Relaxed surfaces of ThOTe (P4/nmm)

Miller indices refer to the conventional cell with roughly a = 4.1 Å, c = 7.5 Å. A slab's termination, or an adsorbate's site, needn't be the most stable one. Unless it was free, the lattice is the bulk crystal's, which may come from another functional.

A (001) slab (4 O, 4 Te and 4 Th atoms), relaxed in r2SCAN+rVV10:
12
Lattice="4.1288 0 0 0 4.1288 0 0 0 28.7893" pbc="T T F"
Te 3.097 3.097 7.723
Th 1.032 1.032 9.308
O 3.097 1.032 10.576
O 1.032 3.097 10.576
Th 3.097 3.097 11.85
Te 1.032 1.032 13.337
Te 3.097 3.097 15.453
Th 1.032 1.032 16.94
O 3.097 1.032 18.213
O 1.032 3.097 18.213
Th 3.097 3.097 19.482
Te 1.032 1.032 21.066
